Relaxed surfaces of CaCsBaSH3 (P4/nmm)

Miller indices refer to the conventional cell with roughly a = 4.5 Å, c = 17.0 Å. A slab's termination, or an adsorbate's site, needn't be the most stable one. Unless it was free, the lattice is the bulk crystal's, which may come from another functional.

A (001) slab (2 Ba, 2 Ca, 2 Cs, 6 H and 2 S atoms), relaxed in r2SCAN with the first 5 atoms held:
14
Lattice="4.5726 0 0 0 4.5726 0 0 0 30.3942" pbc="T T F"
S 1.143 1.143 13.593
Ba 3.429 3.429 13.959
H 3.429 1.143 16.211
H 1.143 3.429 16.211
Ca 1.143 1.143 16.252
H 3.429 1.143 8.219
H 1.143 3.429 8.219
Ca 3.429 3.429 8.209
Ba 1.143 1.143 10.472
S 3.429 3.429 10.854
Cs 3.429 3.429 19.082
H 3.429 1.143 20.645
H 1.143 3.429 20.645
Cs 1.143 1.143 22.212

A (112) slab (8 Ba, 8 Ca, 8 Cs, 24 H and 8 S atoms), relaxed in r2SCAN with the first 24 atoms held:
56
Lattice="6.4667 0 0 0 18.041 0 0 0 28.4539" pbc="T T F"
Ba 0 4.5 12.095
S 3.233 4.842 12.226
Cs 0 13.685 12.158
H 1.617 10.428 12.639
H 4.85 10.428 12.639
H 1.617 1.818 12.797
H 4.85 1.818 12.797
S 0 7.404 13.21
Ba 3.233 7.746 13.341
Cs 3.233 16.602 13.278
Ca 0 9.886 14.163
H 1.617 14.564 14.227
H 4.85 14.564 14.227
Ca 0 1.201 14.291
Ba 3.233 3.341 15.113
S 0 3.683 15.244
Cs 3.233 12.526 15.176
H 1.617 9.269 15.657
H 4.85 9.269 15.657
H 1.617 0.659 15.815
H 4.85 0.659 15.815
S 3.233 6.245 16.228
Cs 0 15.443 16.296
Ba 0 6.587 16.359
H 6.442 1.732 7.163
Ca 6.453 3.449 8.385
S 6.406 6.015 9.055
Cs 3.316 15.172 9.082
Ba 3.192 5.773 9.357
Cs 0.03 0.176 9.729
H 0.014 15.443 9.733
H 1.637 3.15 9.828
H 4.892 3.102 9.893
H 5.391 11.245 10.038
S 3.126 8.575 10.257
Ba 6.4 8.858 10.402
H 3.246 0.081 10.461
Ca 3.451 11.129 11.117
Ca 3.242 2.222 11.208
H 3.04 13.271 11.25
Ca 3.225 8.865 17.246
H 3.427 15.857 17.204
Ca 3.016 18 17.337
H 3.221 11.006 17.993
Ba 0.067 2.229 18.052
S 3.341 2.512 18.197
H 1.075 17.884 18.416
H 4.83 7.937 18.626
H 1.575 7.985 18.561
Cs 6.436 10.912 18.725
H 6.452 13.685 18.721
Ba 3.274 5.315 19.097
S 0.06 5.072 19.399
Cs 3.15 13.956 19.372
Ca 0.014 7.638 20.069
H 0.024 9.355 21.291
